Relaxed structures from a DFT study of CoCp2 adsorbed on bare α-Al2O3(0001)

They can include metastable forms and reference structures, such as a clean host or a free molecule. Learned potentials proposed many of the starting structures, and made any amorphous part.

A slab (Al56C10CoH10O84, net moment 1 μB), relaxed in r2SCAN+rVV10 with the first 35 atoms held:
161
Lattice="12.5758 0 0 -6.2879 10.891 0 0 0 28" pbc="T T F"
Al 0.001 0 5
Al 8.085 1.556 5
Al 3.594 3.112 5
Al -0.897 4.668 5
Al 7.187 6.224 5
Al 2.696 7.78 5
Al -1.796 9.335 5
O 11.002 0.59 5.137
O 1.299 1.069 5.137
O 3.871 1.453 5.137
O 6.511 2.146 5.137
O 9.383 2.625 5.137
O -0.621 3.009 5.137
O 2.019 3.702 5.137
O 4.892 4.181 5.137
O 7.464 4.565 5.137
O -2.472 5.258 5.137
O 0.401 5.737 5.137
O 2.972 6.121 5.137
O 5.612 6.814 5.137
O -4.091 7.293 5.137
O -1.519 7.677 5.137
O 1.121 8.369 5.137
O 3.994 8.848 5.137
O 6.565 9.233 5.137
O -3.37 9.925 5.137
O -0.498 10.404 5.137
O 2.074 10.789 5.137
Al 5.391 1.038 6.002
Al 0.899 2.594 6.002
Al 8.984 4.149 6.002
Al 4.492 5.705 6.002
Al 0.001 7.261 6.002
Al -4.49 8.817 6.002
Al 3.594 10.373 6.002
Al 2.701 0.526 6.281
Al 10.778 2.079 6.281
Al 6.287 3.628 6.287
Al 1.797 5.185 6.287
Al -2.692 6.737 6.284
Al 5.386 8.296 6.283
Al 0.901 9.854 6.285
O 4.267 0.05 7.29
O 6.79 0.554 7.28
O 9.6 0.931 7.279
O -0.22 1.627 7.269
O 2.296 2.117 7.274
O 5.098 2.486 7.279
O 7.874 3.181 7.275
O 10.377 3.684 7.272
O 0.613 4.051 7.281
O 3.378 4.731 7.282
O 5.89 5.224 7.282
O 8.687 5.62 7.297
O -1.114 6.287 7.279
O 1.405 6.783 7.284
O 4.207 7.155 7.284
O 6.974 7.838 7.292
O -3.086 8.345 7.285
O -0.278 8.71 7.279
O 2.492 9.391 7.282
O 5.017 9.886 7.296
O -4.787 10.26 7.281
Al -0.001 0.037 8.164
Al 8.086 1.56 8.17
Al 3.588 3.113 8.178
Al -0.903 4.669 8.177
Al 7.163 6.21 8.198
Al 2.7 7.772 8.184
Al -1.767 9.324 8.185
Al -4.485 8.812 8.501
Al 5.397 1.042 8.612
Al 0.893 2.616 8.61
Al 8.983 4.156 8.586
Al 4.484 5.691 8.594
Al 0.009 7.253 8.589
Al 3.597 10.362 8.587
O 1.113 0.955 9.426
O 6.705 2.048 9.438
O -0.636 3.232 9.439
O 8.378 0.098 9.462
O 11.198 0.453 9.462
O 3.857 1.659 9.452
O 9.206 2.538 9.476
O 2.208 3.576 9.48
O 4.702 4.076 9.486
O 7.478 4.784 9.492
O -2.306 5.155 9.485
O 0.219 5.642 9.482
O 2.983 6.316 9.493
O 5.78 6.685 9.482
O 8.302 7.274 9.539
O -1.499 7.884 9.473
O 1.299 8.257 9.483
O 3.822 8.746 9.492
O -3.246 9.8 9.516
O -0.722 10.3 9.483
O 6.678 9.395 9.589
Al 2.683 0.567 10.356
Al 10.801 2.082 10.467
Al 6.262 3.585 10.489
Al 1.792 5.147 10.495
Al -2.669 6.741 10.512
Al 5.375 8.27 10.53
Al 0.89 9.871 10.477
Al 8.07 1.547 10.741
Al 0.004 0.038 10.773
Al 3.585 3.075 10.783
Al -0.877 4.646 10.758
Al 7.164 6.194 10.807
Al 2.685 7.772 10.767
Al -1.783 9.356 10.798
Al -4.516 8.784 11.164
O -0.361 1.565 11.549
O 6.931 0.453 11.553
O 9.607 1.141 11.601
O 5.105 2.629 11.595
O 7.677 3.064 11.626
O -2.014 3.555 11.623
O 0.63 4.214 11.601
O 6.045 5.08 11.643
O 8.709 5.796 11.624
O -1.287 6.176 11.637
O 1.578 6.656 11.635
O 4.197 7.345 11.648
O 6.777 7.736 11.618
O -2.933 8.248 11.588
O -0.266 8.913 11.623
O 2.298 9.306 11.632
O 5.177 9.797 11.624
O -4.715 10.477 11.616
O 4.075 0.02 11.68
O 2.416 1.969 11.653
Al 8.98 4.135 11.71
O 3.187 4.599 11.654
Al 4.474 5.683 11.774
Al 0.005 7.252 11.753
Al 3.598 10.377 11.764
Al 5.443 1.044 12.196
Al 0.853 2.611 12.185
Co 2.69 0.381 13.092
H 0.697 10.101 14.011
H -1.26 3.396 14.188
C 5.622 0.963 14.259
C -0.626 2.533 14.332
C 0.778 2.547 14.3
C -0.276 10.474 14.296
H 6.303 1.806 14.359
H 10.466 0.9 14.481
C 1.232 1.16 14.506
C 11.505 1.203 14.488
H 1.388 3.425 14.498
C 0.033 0.383 14.62
C 4.233 1.019 14.637
H -1.432 8.628 14.623
C -1.38 9.708 14.608
H 6.297 10.199 14.751
C -2.484 10.568 14.846
H 3.743 1.931 14.947
H 1.984 1.025 15.272
H -3.404 10.235 15.308

A slab (Al56C10CoH10O84, net moment 1 μB), relaxed in r2SCAN+rVV10 with the first 35 atoms held:
161
Lattice="12.5758 0 0 -6.2879 10.891 0 0 0 28" pbc="T T F"
Al 0.001 0 5
Al 8.085 1.556 5
Al 3.594 3.112 5
Al -0.897 4.668 5
Al 7.187 6.224 5
Al 2.696 7.78 5
Al -1.796 9.335 5
O 11.002 0.59 5.137
O 1.299 1.069 5.137
O 3.871 1.453 5.137
O 6.511 2.146 5.137
O 9.383 2.625 5.137
O -0.621 3.009 5.137
O 2.019 3.702 5.137
O 4.892 4.181 5.137
O 7.464 4.565 5.137
O -2.472 5.258 5.137
O 0.401 5.737 5.137
O 2.972 6.121 5.137
O 5.612 6.814 5.137
O -4.091 7.293 5.137
O -1.519 7.677 5.137
O 1.121 8.369 5.137
O 3.994 8.848 5.137
O 6.565 9.233 5.137
O -3.37 9.925 5.137
O -0.498 10.404 5.137
O 2.074 10.789 5.137
Al 5.391 1.038 6.002
Al 0.899 2.594 6.002
Al 8.984 4.149 6.002
Al 4.492 5.705 6.002
Al 0.001 7.261 6.002
Al -4.49 8.817 6.002
Al 3.594 10.373 6.002
Al 2.695 0.517 6.285
Al 10.78 2.074 6.284
Al 6.289 3.631 6.284
Al 1.797 5.187 6.284
Al -2.695 6.745 6.285
Al 5.393 8.299 6.285
Al 0.898 9.854 6.284
O 4.282 0.067 7.277
O 6.794 0.562 7.283
O 9.592 0.936 7.284
O -0.216 1.617 7.283
O 2.302 2.118 7.283
O 5.104 2.493 7.284
O 7.87 3.172 7.283
O 10.387 3.671 7.284
O 0.611 4.046 7.284
O 3.379 4.73 7.284
O 5.896 5.229 7.283
O 8.697 5.595 7.277
O -1.112 6.283 7.284
O 1.403 6.784 7.285
O 4.202 7.158 7.284
O 6.969 7.841 7.278
O -3.087 8.339 7.277
O -0.287 8.714 7.283
O 2.478 9.397 7.284
O 4.989 9.899 7.277
O -4.777 10.271 7.277
Al 8.084 1.557 8.18
Al 3.594 3.111 8.18
Al -0.897 4.667 8.181
Al 7.194 6.228 8.175
Al 2.695 7.782 8.181
Al -1.801 9.34 8.176
Al 6.289 10.884 8.175
Al 5.39 1.037 8.58
Al 0.9 2.589 8.579
Al 8.984 4.151 8.575
Al 4.496 5.707 8.575
Al -0.003 7.263 8.578
Al -4.49 8.818 8.61
Al 3.595 10.374 8.577
O 8.301 7.177 9.449
O 6.559 9.452 9.45
O 8.378 0.103 9.485
O 11.165 0.475 9.487
O 1.114 0.98 9.48
O 3.887 1.659 9.486
O 6.682 2.031 9.483
O 9.198 2.54 9.486
O -0.603 3.214 9.483
O 2.19 3.585 9.483
O 4.708 4.096 9.486
O 7.484 4.764 9.487
O -2.305 5.14 9.489
O 0.214 5.648 9.485
O 2.992 6.327 9.487
O 5.78 6.696 9.481
O -1.503 7.881 9.48
O 1.291 8.252 9.483
O 3.808 8.764 9.488
O -3.179 9.823 9.453
O -0.68 10.319 9.484
Al 2.688 0.495 10.482
Al 10.787 2.069 10.481
Al 6.292 3.636 10.481
Al 1.797 5.186 10.481
Al -2.711 6.764 10.48
Al 5.417 8.306 10.479
Al 0.89 9.853 10.48
Al 8.084 1.556 10.764
Al 3.592 3.105 10.763
Al -0.9 4.673 10.764
Al 7.198 6.251 10.757
Al 2.701 7.783 10.764
Al -1.822 9.332 10.759
Al -6.268 10.871 10.759
O 6.966 0.447 11.626
O 9.605 1.145 11.625
O -0.395 1.511 11.625
O 2.475 1.996 11.627
O 5.115 2.701 11.626
O 7.682 3.079 11.627
O -2.011 3.556 11.625
O 0.622 4.253 11.624
O 3.194 4.635 11.622
O 6.08 5.126 11.624
O 8.707 5.814 11.633
O -1.305 6.196 11.63
O 1.577 6.672 11.623
O 4.223 7.372 11.629
O 6.813 7.778 11.583
O -2.947 8.235 11.597
O -0.289 8.924 11.622
O 2.29 9.303 11.625
O 5.175 9.783 11.635
O -4.757 10.446 11.6
O -2.2 10.855 11.636
Al 5.388 1.037 11.709
Al 0.899 2.589 11.711
Al 8.985 4.149 11.666
Al 4.497 5.707 11.677
Al -0.002 7.265 11.706
Al 3.595 10.373 11.679
Al -4.491 8.818 12.081
C -4.443 8.82 14.227
H -3.413 6.823 14.349
H -3.621 9.521 14.322
C 8.249 7.389 14.449
C 6.749 9.136 14.535
H 6.324 10.128 14.524
C 6.945 6.848 14.609
H 6.707 5.796 14.668
C 6.023 7.922 14.661
H 4.953 7.842 14.769
Co 7.43 8.114 16.173
H -3.121 9.625 17.467
H -3.037 6.936 17.586
C -3.916 7.55 17.709
C -3.954 8.97 17.664
C -5.314 9.352 17.799
H -5.696 10.361 17.756
C 7.337 7.064 18.001
C 6.477 8.171 18.05
H 7.053 6.028 18.093
H 5.408 8.147 18.197

A slab (Al56C10CoH10O84, net moment 1 μB), relaxed in r2SCAN+rVV10 with the first 35 atoms held:
161
Lattice="12.5758 0 0 -6.2879 10.891 0 0 0 28" pbc="T T F"
Al 0.001 0 5
Al 8.085 1.556 5
Al 3.594 3.112 5
Al -0.897 4.668 5
Al 7.187 6.224 5
Al 2.696 7.78 5
Al -1.796 9.335 5
O 11.002 0.59 5.137
O 1.299 1.069 5.137
O 3.871 1.453 5.137
O 6.511 2.146 5.137
O 9.383 2.625 5.137
O -0.621 3.009 5.137
O 2.019 3.702 5.137
O 4.892 4.181 5.137
O 7.464 4.565 5.137
O -2.472 5.258 5.137
O 0.401 5.737 5.137
O 2.972 6.121 5.137
O 5.612 6.814 5.137
O -4.091 7.293 5.137
O -1.519 7.677 5.137
O 1.121 8.369 5.137
O 3.994 8.848 5.137
O 6.565 9.233 5.137
O -3.37 9.925 5.137
O -0.498 10.404 5.137
O 2.074 10.789 5.137
Al 5.391 1.038 6.002
Al 0.899 2.594 6.002
Al 8.984 4.149 6.002
Al 4.492 5.705 6.002
Al 0.001 7.261 6.002
Al -4.49 8.817 6.002
Al 3.594 10.373 6.002
Al 2.694 0.521 6.284
Al 10.783 2.075 6.284
Al 6.289 3.631 6.283
Al 1.796 5.185 6.285
Al -2.694 6.741 6.284
Al 5.391 8.299 6.284
Al 0.899 9.854 6.283
O 4.278 0.06 7.284
O 6.792 0.561 7.284
O 9.593 0.934 7.283
O -0.217 1.618 7.277
O 2.303 2.115 7.278
O 5.102 2.492 7.283
O 7.867 3.173 7.285
O 10.379 3.675 7.277
O 0.611 4.048 7.278
O 3.384 4.735 7.276
O 5.895 5.23 7.282
O 8.694 5.603 7.283
O -1.113 6.285 7.283
O 1.404 6.786 7.284
O 4.205 7.16 7.284
O 6.971 7.838 7.284
O -3.088 8.338 7.284
O -0.287 8.714 7.285
O 2.48 9.397 7.283
O 4.997 9.896 7.283
O -4.777 10.262 7.277
Al 0.007 0.005 8.175
Al 8.086 1.557 8.18
Al 3.587 3.117 8.174
Al -0.898 4.661 8.176
Al 7.187 6.222 8.18
Al 2.697 7.781 8.181
Al -1.797 9.334 8.181
Al 5.387 1.04 8.574
Al 0.899 2.594 8.611
Al 8.985 4.149 8.58
Al 4.491 5.705 8.575
Al 0.002 7.256 8.579
Al -4.492 8.817 8.576
Al 3.598 10.375 8.579
O 1.112 0.953 9.449
O 2.212 3.601 9.448
O 8.378 0.104 9.482
O 11.172 0.475 9.48
O 3.89 1.657 9.48
O 6.677 2.029 9.487
O 9.197 2.537 9.486
O -0.627 3.227 9.453
O 4.71 4.099 9.487
O 7.478 4.771 9.482
O -2.306 5.142 9.484
O 0.217 5.647 9.481
O 2.991 6.325 9.489
O 5.779 6.696 9.486
O 8.3 7.205 9.486
O -1.502 7.882 9.483
O 1.291 8.252 9.485
O 3.808 8.761 9.483
O 6.584 9.431 9.487
O -3.204 9.807 9.488
O -0.685 10.319 9.487
Al 2.675 0.538 10.478
Al 10.806 2.081 10.482
Al 6.283 3.631 10.481
Al 1.788 5.161 10.481
Al -2.688 6.734 10.48
Al 5.392 8.306 10.481
Al 0.901 9.854 10.481
Al 0.009 0.027 10.759
Al 8.094 1.558 10.763
Al 3.566 3.109 10.756
Al -0.88 4.646 10.76
Al 7.188 6.222 10.764
Al 2.693 7.775 10.764
Al -1.8 9.339 10.764
O 6.968 0.449 11.621
O 9.613 1.145 11.627
O -0.377 1.549 11.601
O 2.435 2.012 11.579
O 5.099 2.703 11.624
O 7.681 3.079 11.626
O -2.012 3.558 11.636
O 0.632 4.22 11.601
O 3.19 4.633 11.633
O 6.071 5.113 11.627
O 8.708 5.809 11.626
O -1.294 6.178 11.622
O 1.577 6.663 11.63
O 4.216 7.371 11.625
O 6.784 7.745 11.625
O -2.911 8.222 11.625
O -0.277 8.92 11.623
O 2.296 9.303 11.624
O 5.18 9.793 11.625
O -4.769 10.481 11.634
O -2.206 10.863 11.628
Al 5.388 1.041 11.668
Al 8.986 4.148 11.711
Al 4.492 5.707 11.667
Al -0.001 7.257 11.707
Al -4.491 8.816 11.672
Al 3.599 10.374 11.713
Al 0.9 2.591 12.085
C 0.903 2.588 14.234
H -0.128 2.902 14.364
H 2.041 4.524 14.396
H 0.775 0.352 14.473
C 1.384 1.242 14.498
C 2.053 3.447 14.463
C 2.8 1.277 14.596
C 3.211 2.633 14.575
H 4.228 2.994 14.624
H 3.442 0.413 14.665
Co 1.917 2.308 16.156
H -0.501 2.838 17.545
H 1.493 4.648 17.642
H 0.621 0.397 17.739
C 0.546 2.629 17.701
C 1.598 3.578 17.736
C 1.144 1.341 17.786
C 2.555 1.502 18.005
C 2.837 2.877 17.959
H 3.813 3.332 18.029
H 3.273 0.704 18.109

A slab (Al56C10CoH10O84, net moment 1 μB), relaxed in r2SCAN+rVV10 with the first 35 atoms held:
161
Lattice="12.5758 0 0 -6.2879 10.891 0 0 0 28" pbc="T T F"
Al 0.001 0 5
Al 8.085 1.556 5
Al 3.594 3.112 5
Al -0.897 4.668 5
Al 7.187 6.224 5
Al 2.696 7.78 5
Al -1.796 9.335 5
O 11.002 0.59 5.137
O 1.299 1.069 5.137
O 3.871 1.453 5.137
O 6.511 2.146 5.137
O 9.383 2.625 5.137
O -0.621 3.009 5.137
O 2.019 3.702 5.137
O 4.892 4.181 5.137
O 7.464 4.565 5.137
O -2.472 5.258 5.137
O 0.401 5.737 5.137
O 2.972 6.121 5.137
O 5.612 6.814 5.137
O -4.091 7.293 5.137
O -1.519 7.677 5.137
O 1.121 8.369 5.137
O 3.994 8.848 5.137
O 6.565 9.233 5.137
O -3.37 9.925 5.137
O -0.498 10.404 5.137
O 2.074 10.789 5.137
Al 5.391 1.038 6.002
Al 0.899 2.594 6.002
Al 8.984 4.149 6.002
Al 4.492 5.705 6.002
Al 0.001 7.261 6.002
Al -4.49 8.817 6.002
Al 3.594 10.373 6.002
Al 2.695 0.521 6.284
Al 10.782 2.075 6.284
Al 6.288 3.631 6.284
Al 1.796 5.185 6.284
Al -2.694 6.742 6.284
Al 5.391 8.299 6.283
Al 0.899 9.854 6.284
O 4.277 0.061 7.285
O 6.792 0.561 7.284
O 9.591 0.935 7.284
O -0.217 1.618 7.277
O 2.303 2.115 7.278
O 5.102 2.491 7.284
O 7.868 3.174 7.285
O 10.378 3.675 7.276
O 0.612 4.047 7.277
O 3.384 4.734 7.277
O 5.896 5.23 7.283
O 8.694 5.603 7.283
O -1.113 6.284 7.284
O 1.403 6.785 7.284
O 4.205 7.16 7.284
O 6.971 7.84 7.283
O -3.088 8.339 7.284
O -0.287 8.713 7.283
O 2.481 9.398 7.283
O 4.997 9.896 7.282
O -4.777 10.262 7.275
Al 0.008 0.004 8.169
Al 8.084 1.557 8.181
Al 3.588 3.116 8.176
Al -0.898 4.659 8.172
Al 7.188 6.224 8.179
Al 2.696 7.78 8.178
Al -1.795 9.334 8.179
Al 5.386 1.04 8.58
Al 0.899 2.594 8.613
Al 8.985 4.15 8.577
Al 4.492 5.705 8.577
Al 0.001 7.255 8.583
Al -4.49 8.818 8.578
Al 3.597 10.375 8.577
O 1.117 0.954 9.448
O -0.63 3.228 9.447
O 8.38 0.104 9.486
O 11.172 0.477 9.475
O 3.884 1.661 9.482
O 6.681 2.029 9.483
O 9.199 2.539 9.49
O 2.212 3.599 9.452
O 4.709 4.099 9.489
O 7.481 4.77 9.485
O -2.307 5.141 9.486
O 0.217 5.638 9.479
O 2.989 6.325 9.485
O 5.782 6.698 9.485
O 8.3 7.204 9.483
O -1.504 7.882 9.481
O 1.293 8.253 9.48
O 3.809 8.762 9.482
O 6.584 9.435 9.485
O -3.204 9.81 9.49
O -0.685 10.315 9.485
Al 2.679 0.546 10.477
Al 10.807 2.083 10.475
Al 6.282 3.628 10.48
Al 1.787 5.156 10.471
Al -2.686 6.737 10.476
Al 5.393 8.308 10.479
Al 0.898 9.852 10.479
Al 0.005 0.032 10.744
Al 8.092 1.556 10.765
Al 3.565 3.11 10.762
Al -0.873 4.64 10.753
Al 7.191 6.226 10.762
Al 2.691 7.772 10.758
Al -1.801 9.341 10.762
O 6.965 0.448 11.623
O 9.616 1.143 11.633
O -0.372 1.563 11.577
O 2.438 2.021 11.605
O 5.1 2.701 11.623
O 7.681 3.077 11.625
O -2.011 3.561 11.638
O 0.635 4.197 11.608
O 3.19 4.641 11.635
O 6.075 5.114 11.625
O 8.711 5.813 11.625
O -1.287 6.176 11.619
O 1.57 6.658 11.617
O 4.215 7.371 11.622
O 6.785 7.749 11.623
O -2.912 8.224 11.625
O -0.28 8.921 11.625
O 2.292 9.298 11.622
O 5.18 9.799 11.62
O -4.773 10.486 11.636
O -2.207 10.866 11.627
Al 5.387 1.042 11.719
Al 8.983 4.149 11.687
Al 4.498 5.709 11.686
Al -4.49 8.819 11.7
Al 3.595 10.368 11.708
Al 0 7.262 11.751
Al 0.9 2.58 12.15
H 1.164 0.81 13.308
H 1.854 5.127 13.488
H -0.828 5.135 13.679
H 11.206 1.595 13.99
C 0.852 1.42 14.161
C 1.283 5.065 14.4
C -0.131 5.066 14.5
C -0.499 1.577 14.632
Co 0.583 3.269 15.237
H 2.767 1.508 15.325
C 1.688 1.556 15.329
C 1.793 4.869 15.717
C -0.478 4.969 15.897
C -0.487 1.685 16.05
H 2.838 4.771 15.975
H -1.485 4.934 16.287
C 0.862 1.647 16.484
C 0.704 4.897 16.648
H 11.224 1.83 16.678
H 1.206 1.747 17.502
H 0.779 4.761 17.716

The free adsorbate (C10CoH10, net moment 3 μB), relaxed in r2SCAN+rVV10:
21
C10CoH10
Co -0.003 -0.01 -0.004
C -1.456 1.688 0.274
C -1.695 0.623 1.184
C -2.069 -0.523 0.423
C -2.058 -0.155 -0.949
C -1.684 1.207 -1.037
H -1.144 2.687 0.538
H -1.634 0.679 2.26
H -2.339 -1.49 0.82
H -2.281 -0.805 -1.781
H -1.553 1.77 -1.949
C 1.702 -1.136 1.08
C 1.444 -1.703 -0.191
C 1.671 -0.701 -1.176
C 2.064 0.49 -0.499
C 2.081 0.214 0.893
H 1.589 -1.635 2.03
H 1.13 -2.718 -0.381
H 1.592 -0.829 -2.245
H 2.324 1.429 -0.964
H 2.318 0.92 1.675
